Relaxed crystal structures

MnIn31Te16S32 (Cm), relaxed in r2SCAN+rVV10:
{"group": "Cm", "cell": {"a": 26.46, "b": 15.026, "c": 15.038, "beta": 124.45}, "sites": [["Mn", "2a", 0, 0, 0], ["In", "2a", 0.0018, 0, 0.4945], ["In", "2a", 0.0031, 0, 0.2233], ["In", "2a", 0.0036, 0, 0.7246], ["In", "2a", 0.5011, 0, 0.2219], ["In", "2a", 0.5007, 0, 0.4931], ["In", "2a", 0.5022, 0, 0.7234], ["In", "2a", 0.5025, 0, 0.9943], ["In", "4b", 0.1246, 0.113, 0.9871], ["In", "4b", 0.126, 0.3857, 0.4827], ["In", "4b", 0.1271, 0.1143, 0.4845], ["In", "4b", 0.1272, 0.3856, 0.9828], ["In", "4b", 0.2514, 0.2475, 0.9948], ["In", "4b", 0.2513, 0.2497, 0.223], ["In", "4b", 0.2514, 0.2509, 0.4945], ["In", "4b", 0.2516, 0.2511, 0.7234], ["In", "4b", 0.3758, 0.3652, 0.4819], ["In", "4b", 0.3763, 0.3657, 0.9841], ["In", "4b", 0.3767, 0.136, 0.4851], ["In", "4b", 0.377, 0.1362, 0.9822], ["Te", "2a", 0.2937, 0, 0.4029], ["Te", "2a", 0.2941, 0, 0.899], ["Te", "2a", 0.4179, 0, 0.2746], ["Te", "2a", 0.4189, 0, 0.776], ["Te", "2a", 0.7922, 0, 0.3951], ["Te", "2a", 0.7921, 0, 0.9026], ["Te", "2a", 0.9195, 0, 0.2757], ["Te", "2a", 0.9244, 0, 0.7884], ["Te", "4b", 0.0432, 0.2492, 0.3994], ["Te", "4b", 0.0433, 0.2513, 0.9009], ["Te", "4b", 0.1685, 0.2489, 0.7762], ["Te", "4b", 0.1683, 0.2508, 0.2762], ["S", "2a", 0.1086, 0, 0.0911], ["S", "2a", 0.1147, 0, 0.5949], ["S", "2a", 0.1157, 0, 0.3504], ["S", "2a", 0.1157, 0, 0.8526], ["S", "2a", 0.614, 0, 0.3482], ["S", "2a", 0.6136, 0, 0.5929], ["S", "2a", 0.6152, 0, 0.0936], ["S", "2a", 0.6152, 0, 0.8483], ["S", "4b", 0.2381, 0.1266, 0.0971], ["S", "4b", 0.239, 0.3734, 0.5963], ["S", "4b", 0.2399, 0.1282, 0.5974], ["S", "4b", 0.24, 0.3717, 0.0965], ["S", "4b", 0.3644, 0.2494, 0.3494], ["S", "4b", 0.3644, 0.252, 0.5944], ["S", "4b", 0.3645, 0.2492, 0.0934], ["S", "4b", 0.3646, 0.2521, 0.8486], ["S", "4b", 0.4895, 0.1227, 0.5965], ["S", "4b", 0.489, 0.3777, 0.5967], ["S", "4b", 0.4891, 0.382, 0.0914], ["S", "4b", 0.4899, 0.1227, 0.0961]]}

FeIn31Te16S32 (Cm), relaxed in r2SCAN+rVV10:
{"group": "Cm", "cell": {"a": 26.409, "b": 15.052, "c": 15.002, "beta": 124.35}, "sites": [["Fe", "2a", 0, 0, 0], ["In", "2a", 0.0035, 0, 0.2829], ["In", "2a", 0.0028, 0, 0.7876], ["In", "2a", 0.0048, 0, 0.5146], ["In", "2a", 0.5034, 0, 0.0146], ["In", "2a", 0.5038, 0, 0.2861], ["In", "2a", 0.5043, 0, 0.7865], ["In", "2a", 0.5049, 0, 0.516], ["In", "4b", 0.1285, 0.1348, 0.0282], ["In", "4b", 0.1287, 0.3641, 0.0258], ["In", "4b", 0.1294, 0.3641, 0.5251], ["In", "4b", 0.1302, 0.1352, 0.5259], ["In", "4b", 0.2543, 0.25, 0.2858], ["In", "4b", 0.2536, 0.251, 0.0137], ["In", "4b", 0.2549, 0.2501, 0.5152], ["In", "4b", 0.2548, 0.2497, 0.7861], ["In", "4b", 0.3787, 0.1142, 0.0265], ["In", "4b", 0.3795, 0.3857, 0.5252], ["In", "4b", 0.3795, 0.1144, 0.5257], ["In", "4b", 0.3812, 0.3854, 0.026], ["Te", "2a", 0.0764, 0, 0.2071], ["Te", "2a", 0.0863, 0, 0.7344], ["Te", "2a", 0.2121, 0, 0.1066], ["Te", "2a", 0.2135, 0, 0.6113], ["Te", "2a", 0.5871, 0, 0.2331], ["Te", "2a", 0.5881, 0, 0.7345], ["Te", "2a", 0.7117, 0, 0.1075], ["Te", "2a", 0.7124, 0, 0.6078], ["Te", "4b", 0.3373, 0.2507, 0.2323], ["Te", "4b", 0.3384, 0.2498, 0.7336], ["Te", "4b", 0.4629, 0.2483, 0.1081], ["Te", "4b", 0.4626, 0.2502, 0.6092], ["S", "2a", 0.3907, 0, 0.1612], ["S", "2a", 0.3913, 0, 0.6602], ["S", "2a", 0.3906, 0, 0.9153], ["S", "2a", 0.3919, 0, 0.4155], ["S", "2a", 0.8903, 0, 0.1581], ["S", "2a", 0.8902, 0, 0.6592], ["S", "2a", 0.8918, 0, 0.4148], ["S", "2a", 0.8972, 0, 0.9201], ["S", "4b", 0.0154, 0.1189, 0.9187], ["S", "4b", 0.0164, 0.3774, 0.413], ["S", "4b", 0.0157, 0.3774, 0.9124], ["S", "4b", 0.0172, 0.1218, 0.4114], ["S", "4b", 0.1406, 0.2489, 0.916], ["S", "4b", 0.1411, 0.2505, 0.1616], ["S", "4b", 0.1419, 0.2496, 0.415], ["S", "4b", 0.1417, 0.2498, 0.6601], ["S", "4b", 0.2658, 0.1277, 0.9122], ["S", "4b", 0.2666, 0.1275, 0.4124], ["S", "4b", 0.2665, 0.3727, 0.4123], ["S", "4b", 0.2677, 0.3727, 0.9124]]}

In31CrTe16S32 (Cm), relaxed in r2SCAN+rVV10:
{"group": "Cm", "cell": {"a": 26.317, "b": 15.041, "c": 14.954, "beta": 124.07}, "sites": [["In", "2a", 0, 0, 0], ["In", "2a", 0.0005, 0, 0.2712], ["In", "2a", 0.0011, 0, 0.7717], ["In", "2a", 0.0019, 0, 0.5016], ["In", "2a", 0.4976, 0, 0.7744], ["In", "2a", 0.5012, 0, 0.4983], ["In", "2a", 0.5026, 0, 0.2663], ["In", "4b", 0.1254, 0.1358, 0.0113], ["In", "4b", 0.1246, 0.3656, 0.0158], ["In", "4b", 0.126, 0.136, 0.5105], ["In", "4b", 0.1271, 0.3652, 0.5108], ["In", "4b", 0.2501, 0.2488, 0.9987], ["In", "4b", 0.2511, 0.2499, 0.2711], ["In", "4b", 0.251, 0.251, 0.7704], ["In", "4b", 0.2518, 0.2499, 0.5007], ["In", "4b", 0.3751, 0.3857, 0.0113], ["In", "4b", 0.3762, 0.1141, 0.5102], ["In", "4b", 0.3765, 0.3854, 0.5114], ["In", "4b", 0.378, 0.1142, 0.006], ["Cr", "2a", 0.5006, 0, 0.9997], ["Te", "2a", 0.0841, 0, 0.218], ["Te", "2a", 0.0854, 0, 0.7198], ["Te", "2a", 0.2085, 0, 0.0916], ["Te", "2a", 0.2089, 0, 0.5933], ["Te", "2a", 0.5809, 0, 0.7191], ["Te", "2a", 0.585, 0, 0.2088], ["Te", "2a", 0.7086, 0, 0.0928], ["Te", "2a", 0.7108, 0, 0.5991], ["Te", "4b", 0.3342, 0.2484, 0.2168], ["Te", "4b", 0.3354, 0.2513, 0.7188], ["Te", "4b", 0.4597, 0.2494, 0.5952], ["Te", "4b", 0.4595, 0.2518, 0.0931], ["S", "2a", 0.3855, 0, 0.6437], ["S", "2a", 0.3882, 0, 0.3989], ["S", "2a", 0.3892, 0, 0.1409], ["S", "2a", 0.3943, 0, 0.8986], ["S", "2a", 0.8874, 0, 0.1466], ["S", "2a", 0.8871, 0, 0.8999], ["S", "2a", 0.8882, 0, 0.646], ["S", "2a", 0.8889, 0, 0.401], ["S", "4b", 0.011, 0.384, 0.91], ["S", "4b", 0.0124, 0.1228, 0.8977], ["S", "4b", 0.0131, 0.1229, 0.398], ["S", "4b", 0.0141, 0.3786, 0.395], ["S", "4b", 0.1369, 0.2525, 0.9019], ["S", "4b", 0.1378, 0.2484, 0.1484], ["S", "4b", 0.138, 0.2507, 0.6452], ["S", "4b", 0.1389, 0.2503, 0.4002], ["S", "4b", 0.2622, 0.3727, 0.8974], ["S", "4b", 0.2633, 0.1271, 0.3976], ["S", "4b", 0.2644, 0.1272, 0.8966], ["S", "4b", 0.2635, 0.3727, 0.3977]]}

In31VTe16S32 (Cm), relaxed in r2SCAN+rVV10:
{"group": "Cm", "cell": {"a": 26.428, "b": 15.054, "c": 15.02, "beta": 124.41}, "sites": [["In", "2a", 0, 0, 0], ["In", "2a", 0.0003, 0, 0.2714], ["In", "2a", 0.0014, 0, 0.5012], ["In", "2a", 0.0006, 0, 0.7717], ["In", "2a", 0.5, 0, 0.268], ["In", "2a", 0.4999, 0, 0.7714], ["In", "2a", 0.5014, 0, 0.4995], ["In", "4b", 0.1252, 0.1358, 0.0108], ["In", "4b", 0.1259, 0.1359, 0.5105], ["In", "4b", 0.1258, 0.3652, 0.0145], ["In", "4b", 0.1265, 0.3648, 0.5105], ["In", "4b", 0.25, 0.2494, 0.9988], ["In", "4b", 0.2508, 0.2498, 0.2713], ["In", "4b", 0.2513, 0.2498, 0.5004], ["In", "4b", 0.2512, 0.2503, 0.7713], ["In", "4b", 0.3753, 0.3858, 0.0117], ["In", "4b", 0.376, 0.1143, 0.5102], ["In", "4b", 0.3759, 0.3856, 0.5109], ["In", "4b", 0.3774, 0.1148, 0.0122], ["V", "2a", 0.4981, 0, 0.9859], ["Te", "2a", 0.0835, 0, 0.2184], ["Te", "2a", 0.0844, 0, 0.7198], ["Te", "2a", 0.2083, 0, 0.0922], ["Te", "2a", 0.2089, 0, 0.5935], ["Te", "2a", 0.5754, 0, 0.1984], ["Te", "2a", 0.5835, 0, 0.7192], ["Te", "2a", 0.7094, 0, 0.0931], ["Te", "2a", 0.7098, 0, 0.5965], ["Te", "4b", 0.3336, 0.2496, 0.2174], ["Te", "4b", 0.3347, 0.2501, 0.7189], ["Te", "4b", 0.4591, 0.2499, 0.5942], ["Te", "4b", 0.4594, 0.2518, 0.0947], ["S", "2a", 0.3866, 0, 0.1441], ["S", "2a", 0.3873, 0, 0.6444], ["S", "2a", 0.3883, 0, 0.4], ["S", "2a", 0.394, 0, 0.9075], ["S", "2a", 0.8872, 0, 0.1463], ["S", "2a", 0.8872, 0, 0.9007], ["S", "2a", 0.8883, 0, 0.4009], ["S", "2a", 0.8877, 0, 0.6453], ["S", "4b", 0.0123, 0.1225, 0.8978], ["S", "4b", 0.012, 0.3812, 0.9032], ["S", "4b", 0.0129, 0.1225, 0.3983], ["S", "4b", 0.0135, 0.3781, 0.3967], ["S", "4b", 0.137, 0.2515, 0.9013], ["S", "4b", 0.1376, 0.2492, 0.1466], ["S", "4b", 0.1383, 0.2501, 0.4002], ["S", "4b", 0.1382, 0.2504, 0.6451], ["S", "4b", 0.2623, 0.3724, 0.8974], ["S", "4b", 0.2631, 0.1272, 0.3977], ["S", "4b", 0.263, 0.3723, 0.3977], ["S", "4b", 0.2639, 0.1276, 0.8977]]}

NiIn31Te16S32 (Cm), relaxed in r2SCAN+rVV10:
{"group": "Cm", "cell": {"a": 26.359, "b": 15.052, "c": 14.985, "beta": 124.3}, "sites": [["Ni", "2a", 0, 0, 0], ["In", "2a", 0.0005, 0, 0.7892], ["In", "2a", 0.0006, 0, 0.282], ["In", "2a", 0.0026, 0, 0.5147], ["In", "2a", 0.5013, 0, 0.015], ["In", "2a", 0.5016, 0, 0.2863], ["In", "2a", 0.5022, 0, 0.7868], ["In", "2a", 0.5031, 0, 0.5166], ["In", "4b", 0.1261, 0.1345, 0.0283], ["In", "4b", 0.1266, 0.3641, 0.026], ["In", "4b", 0.1274, 0.3642, 0.5254], ["In", "4b", 0.1277, 0.1356, 0.5254], ["In", "4b", 0.2524, 0.2502, 0.2855], ["In", "4b", 0.2516, 0.2517, 0.0133], ["In", "4b", 0.253, 0.2492, 0.7859], ["In", "4b", 0.2527, 0.2502, 0.5146], ["In", "4b", 0.3766, 0.1142, 0.0271], ["In", "4b", 0.3774, 0.3859, 0.5258], ["In", "4b", 0.3775, 0.1144, 0.5261], ["In", "4b", 0.3803, 0.3853, 0.0243], ["Te", "2a", 0.0727, 0, 0.203], ["Te", "2a", 0.0838, 0, 0.7345], ["Te", "2a", 0.2102, 0, 0.1064], ["Te", "2a", 0.211, 0, 0.6078], ["Te", "2a", 0.5853, 0, 0.2335], ["Te", "2a", 0.5864, 0, 0.7352], ["Te", "2a", 0.7097, 0, 0.1072], ["Te", "2a", 0.7106, 0, 0.6081], ["Te", "4b", 0.3356, 0.2514, 0.232], ["Te", "4b", 0.3366, 0.2492, 0.7331], ["Te", "4b", 0.4614, 0.2474, 0.1091], ["Te", "4b", 0.4608, 0.2504, 0.6104], ["S", "2a", 0.3885, 0, 0.1617], ["S", "2a", 0.3883, 0, 0.9155], ["S", "2a", 0.3891, 0, 0.6604], ["S", "2a", 0.3899, 0, 0.4158], ["S", "2a", 0.8877, 0, 0.1559], ["S", "2a", 0.8878, 0, 0.6596], ["S", "2a", 0.8895, 0, 0.4147], ["S", "2a", 0.8995, 0, 0.9238], ["S", "4b", 0.0129, 0.1177, 0.9213], ["S", "4b", 0.0135, 0.3773, 0.9126], ["S", "4b", 0.0144, 0.3773, 0.4133], ["S", "4b", 0.0147, 0.1218, 0.4109], ["S", "4b", 0.1384, 0.2488, 0.916], ["S", "4b", 0.1391, 0.2506, 0.1619], ["S", "4b", 0.1395, 0.2499, 0.4145], ["S", "4b", 0.1397, 0.2496, 0.6602], ["S", "4b", 0.2644, 0.1275, 0.4119], ["S", "4b", 0.2636, 0.1276, 0.9122], ["S", "4b", 0.2644, 0.3728, 0.412], ["S", "4b", 0.2663, 0.3727, 0.9118]]}

In31TiTe16S32 (P1), relaxed in r2SCAN+rVV10:
{"group": "P1", "cell": {"a": 15.05, "b": 15.035, "c": 15.24, "alpha": 119.51, "beta": 119.78, "gamma": 89.83}, "sites": [["Ti", "1a", 0.5036, 0.3988, 0.5068], ["In", "1a", 0.2399, 0.3727, 0.2508], ["In", "1a", 0.5041, 0.1161, 0.4998], ["In", "1a", 0.0108, 0.3751, 0.2509], ["In", "1a", 0.499, 0.3855, 1.0012], ["In", "1a", 0.2381, 0.3738, 0.7508], ["In", "1a", 0.5002, 0.1131, 0.9993], ["In", "1a", 0.0092, 0.3747, 0.75], ["In", "1a", 0.4999, 0.886, 0.4986], ["In", "1a", 0.2398, 0.8756, 0.2484], ["In", "1a", 0.5038, 0.6144, 0.5004], ["In", "1a", 0.0115, 0.876, 0.2503], ["In", "1a", 0.4993, 0.884, 0.9983], ["In", "1a", 0.2393, 0.8744, 0.7493], ["In", "1a", 0.4996, 0.6127, 0.9984], ["In", "1a", 0.011, 0.8754, 0.7499], ["In", "1a", 1.0004, 0.3856, 0.5007], ["In", "1a", 0.739, 0.3747, 0.2504], ["In", "1a", 1, 0.1142, 0.5004], ["In", "1a", 0.5093, 0.3706, 0.2495], ["In", "1a", 0.9988, 0.3872, 1.0009], ["In", "1a", 0.7365, 0.3761, 0.7482], ["In", "1a", 1.0008, 0.1152, 1.0008], ["In", "1a", 0.5069, 0.3696, 0.7472], ["In", "1a", 0.9999, 0.8848, 0.4989], ["In", "1a", 0.739, 0.8743, 0.249], ["In", "1a", 1, 0.6141, 0.5001], ["In", "1a", 0.5098, 0.8732, 0.2479], ["In", "1a", 0.9995, 0.8858, 0.9991], ["In", "1a", 0.7399, 0.8771, 0.7501], ["In", "1a", 0.9999, 0.6154, 0.9998], ["In", "1a", 0.5104, 0.8738, 0.7485], ["Te", "1a", 0.2904, 0.2923, 0.0831], ["Te", "1a", 0.4204, 0.1833, 0.347], ["Te", "1a", 0.288, 0.2888, 0.5827], ["Te", "1a", 0.4158, 0.1671, 0.834], ["Te", "1a", 0.2909, 0.7875, 0.0814], ["Te", "1a", 0.4182, 0.6667, 0.3334], ["Te", "1a", 0.2914, 0.7907, 0.5828], ["Te", "1a", 0.4162, 0.6656, 0.832], ["Te", "1a", 0.7919, 0.293, 0.0846], ["Te", "1a", 0.9165, 0.1672, 0.3341], ["Te", "1a", 0.7903, 0.294, 0.5834], ["Te", "1a", 0.9165, 0.1685, 0.8349], ["Te", "1a", 0.7925, 0.7923, 0.0838], ["Te", "1a", 0.9168, 0.6662, 0.333], ["Te", "1a", 0.7919, 0.7928, 0.5837], ["Te", "1a", 0.9161, 0.6674, 0.8327], ["S", "1a", 0.1138, 0.4848, 0.2269], ["S", "1a", 0.3705, 0.4875, 0.4776], ["S", "1a", 0.1132, 0.2401, 0.2272], ["S", "1a", 0.1109, 0.4877, 0.4767], ["S", "1a", 0.1121, 0.485, 0.7264], ["S", "1a", 0.365, 0.4885, 0.9765], ["S", "1a", 0.1113, 0.2397, 0.7264], ["S", "1a", 0.1095, 0.4878, 0.976], ["S", "1a", 0.1129, 0.9858, 0.225], ["S", "1a", 0.367, 0.9901, 0.4741], ["S", "1a", 0.114, 0.7414, 0.2257], ["S", "1a", 0.1107, 0.9879, 0.4761], ["S", "1a", 0.1127, 0.9849, 0.7249], ["S", "1a", 0.3654, 0.9873, 0.9751], ["S", "1a", 0.1132, 0.7405, 0.7258], ["S", "1a", 0.1106, 0.9881, 0.9757], ["S", "1a", 0.6109, 0.4839, 0.2271], ["S", "1a", 0.8656, 0.4881, 0.4762], ["S", "1a", 0.6138, 0.2385, 0.2255], ["S", "1a", 0.6106, 0.4821, 0.4771], ["S", "1a", 0.6035, 0.4816, 0.7197], ["S", "1a", 0.8639, 0.4898, 0.9745], ["S", "1a", 0.6149, 0.2403, 0.7269], ["S", "1a", 0.6085, 0.4848, 0.974], ["S", "1a", 0.6117, 0.9841, 0.2242], ["S", "1a", 0.8651, 0.9872, 0.4749], ["S", "1a", 0.6132, 0.7392, 0.2243], ["S", "1a", 0.6114, 0.9864, 0.4742], ["S", "1a", 0.6115, 0.9855, 0.7246], ["S", "1a", 0.8656, 0.9893, 0.9759], ["S", "1a", 0.6153, 0.7412, 0.7261], ["S", "1a", 0.6101, 0.9861, 0.9744]]}

CuIn31Te16S32 (Cm), relaxed in r2SCAN+rVV10:
{"group": "Cm", "cell": {"a": 26.498, "b": 15.03, "c": 15.05, "beta": 124.58}, "sites": [["Cu", "2a", 0, 0, 0], ["In", "2a", 0.0021, 0, 0.7138], ["In", "2a", 0.0061, 0, 0.4904], ["In", "2a", 0.0075, 0, 0.2206], ["In", "2a", 0.5054, 0, 0.7162], ["In", "2a", 0.5053, 0, 0.9871], ["In", "2a", 0.5062, 0, 0.2166], ["In", "2a", 0.5065, 0, 0.4885], ["In", "4b", 0.1304, 0.3633, 0.2262], ["In", "4b", 0.1311, 0.1334, 0.2277], ["In", "4b", 0.1312, 0.1357, 0.7293], ["In", "4b", 0.131, 0.3644, 0.7286], ["In", "4b", 0.2554, 0.251, 0.4886], ["In", "4b", 0.256, 0.2495, 0.2179], ["In", "4b", 0.2563, 0.2498, 0.7179], ["In", "4b", 0.2565, 0.251, 0.9897], ["In", "4b", 0.3804, 0.1143, 0.7257], ["In", "4b", 0.3814, 0.1144, 0.2281], ["In", "4b", 0.3814, 0.3858, 0.2293], ["In", "4b", 0.3818, 0.3861, 0.7294], ["Te", "2a", 0.0695, 0, 0.9358], ["Te", "2a", 0.0899, 0, 0.4401], ["Te", "2a", 0.2143, 0, 0.8156], ["Te", "2a", 0.216, 0, 0.3149], ["Te", "2a", 0.5894, 0, 0.4354], ["Te", "2a", 0.5886, 0, 0.9349], ["Te", "2a", 0.713, 0, 0.3089], ["Te", "2a", 0.7144, 0, 0.8118], ["Te", "4b", 0.3388, 0.2501, 0.4365], ["Te", "4b", 0.3395, 0.2515, 0.9367], ["Te", "4b", 0.464, 0.249, 0.8108], ["Te", "4b", 0.4647, 0.2502, 0.3109], ["S", "2a", 0.3924, 0, 0.6151], ["S", "2a", 0.3925, 0, 0.8605], ["S", "2a", 0.3933, 0, 0.1175], ["S", "2a", 0.3936, 0, 0.3626], ["S", "2a", 0.8894, 0, 0.6123], ["S", "2a", 0.8933, 0, 0.3641], ["S", "2a", 0.8942, 0, 0.12], ["S", "2a", 0.9004, 0, 0.8661], ["S", "4b", 0.0175, 0.3772, 0.1135], ["S", "4b", 0.0182, 0.1225, 0.6176], ["S", "4b", 0.0182, 0.3775, 0.6147], ["S", "4b", 0.0191, 0.1165, 0.1134], ["S", "4b", 0.1431, 0.2484, 0.1171], ["S", "4b", 0.1433, 0.2495, 0.6188], ["S", "4b", 0.1426, 0.2496, 0.3612], ["S", "4b", 0.1434, 0.2501, 0.8638], ["S", "4b", 0.2675, 0.1275, 0.6145], ["S", "4b", 0.2685, 0.3727, 0.1165], ["S", "4b", 0.2684, 0.3726, 0.6165], ["S", "4b", 0.2685, 0.1277, 0.1153]]}

CuIn31Te16S32 (Cm), no spin, relaxed in r2SCAN+rVV10:
{"group": "Cm", "cell": {"a": 26.535, "b": 14.989, "c": 15.034, "beta": 124.75}, "sites": [["Cu", "2a", 0.0089, 0, -0.0028], ["In", "2a", 0.004, 0, 0.7187], ["In", "2a", 0.0052, 0, 0.4908], ["In", "2a", 0.0044, 0, 0.217], ["In", "2a", 0.505, 0, 0.7161], ["In", "2a", 0.5047, 0, 0.986], ["In", "2a", 0.5069, 0, 0.2173], ["In", "2a", 0.5073, 0, 0.4894], ["In", "4b", 0.1305, 0.363, 0.2248], ["In", "4b", 0.1314, 0.1324, 0.2287], ["In", "4b", 0.1312, 0.1346, 0.7287], ["In", "4b", 0.1309, 0.364, 0.7295], ["In", "4b", 0.256, 0.2528, 0.4899], ["In", "4b", 0.2557, 0.2477, 0.2177], ["In", "4b", 0.2559, 0.2499, 0.7176], ["In", "4b", 0.2562, 0.2496, 0.9894], ["In", "4b", 0.38, 0.1147, 0.7256], ["In", "4b", 0.3819, 0.1145, 0.2279], ["In", "4b", 0.3803, 0.3859, 0.2292], ["In", "4b", 0.3836, 0.3885, 0.7403], ["Te", "2a", 0.0806, 0, 0.9405], ["Te", "2a", 0.0875, 0, 0.4369], ["Te", "2a", 0.2154, 0, 0.81], ["Te", "2a", 0.2173, 0, 0.3184], ["Te", "2a", 0.5902, 0, 0.4368], ["Te", "2a", 0.5887, 0, 0.9356], ["Te", "2a", 0.7132, 0, 0.3078], ["Te", "2a", 0.7143, 0, 0.813], ["Te", "4b", 0.3389, 0.2509, 0.4369], ["Te", "4b", 0.3394, 0.2499, 0.9374], ["Te", "4b", 0.4643, 0.2485, 0.8123], ["Te", "4b", 0.4649, 0.2514, 0.3102], ["S", "2a", 0.3921, 0, 0.6151], ["S", "2a", 0.392, 0, 0.8604], ["S", "2a", 0.3939, 0, 0.1174], ["S", "2a", 0.3943, 0, 0.3629], ["S", "2a", 0.8916, 0, 0.6206], ["S", "2a", 0.8922, 0, 0.3642], ["S", "2a", 0.8915, 0, 0.1174], ["S", "2a", 0.9006, 0, 0.8761], ["S", "4b", 0.0175, 0.3769, 0.1133], ["S", "4b", 0.0182, 0.1226, 0.6183], ["S", "4b", 0.018, 0.3771, 0.6148], ["S", "4b", 0.0193, 0.1116, 0.1085], ["S", "4b", 0.1426, 0.2465, 0.116], ["S", "4b", 0.1429, 0.2499, 0.6185], ["S", "4b", 0.1427, 0.2501, 0.361], ["S", "4b", 0.1432, 0.2485, 0.864], ["S", "4b", 0.2671, 0.1277, 0.6136], ["S", "4b", 0.2675, 0.3718, 0.1159], ["S", "4b", 0.2694, 0.3733, 0.6189], ["S", "4b", 0.2689, 0.1261, 0.1157]]}
